Relaxed crystal structures

AgTi6V3NS17 (Cm), relaxed in r2SCAN:
{"group": "Cm", "cell": {"a": 17.546, "b": 10.139, "c": 6.369, "beta": 90.51}, "sites": [["Ag", "2a", 0.0008, 0, 0.5003], ["V", "2a", -0.0052, 0, -0.001], ["V", "2a", 0.3491, 0, 0.011], ["V", "2a", 0.6644, 0, 0.0143], ["Ti", "4b", 0.1662, 0.1635, -0.0081], ["Ti", "4b", 0.8303, 0.1735, 0.0105], ["Ti", "4b", 0.497, 0.1528, -0.001], ["N", "2a", 0.4427, 0, 0.1178], ["S", "2a", 0.1129, 0, 0.2201], ["S", "2a", 0.7766, 0, 0.2272], ["S", "4b", 0.9461, 0.1704, 0.2224], ["S", "4b", 0.2813, 0.1599, 0.2229], ["S", "4b", 0.61, 0.1659, 0.2202], ["S", "2a", 0.8893, 0, 0.7851], ["S", "2a", 0.5588, 0, 0.7689], ["S", "2a", 0.2227, 0, 0.7788], ["S", "4b", 0.054, 0.1704, 0.7782], ["S", "4b", 0.7213, 0.1624, 0.7855], ["S", "4b", 0.3856, 0.1682, 0.7719]]}
